Relaxed surfaces of CoZr3 (P-3m1)

Miller indices refer to the conventional cell with roughly a = 3.2 Å, c = 18.2 Å. A slab's termination, or an adsorbate's site, needn't be the most stable one. Unless it was free, the lattice is the bulk crystal's, which may come from another functional.

A (0001) slab (4 Co and 12 Zr atoms, net moment 2.2 μB), relaxed in r2SCAN with the first 11 atoms held:
16
Lattice="3.293 0 0 -1.6465 2.8518 0 0 0 47.7835" pbc="T T F"
Zr 0 1.901 12.595
Zr 1.647 0.951 15.117
Zr 0 1.901 17.736
Co 1.647 0.951 19.499
Co 0 1.901 20.82
Zr 1.647 0.951 22.582
Zr 0 1.901 25.202
Zr 1.647 0.951 27.723
Zr 0 1.901 30.296
Zr 1.647 0.951 32.818
Zr 0 1.901 35.438
Zr 0 1.901 7.559
Zr 1.647 0.951 9.976
Co 1.647 0.951 37.183
Co 0 1.901 38.546
Zr 1.647 0.951 40.163
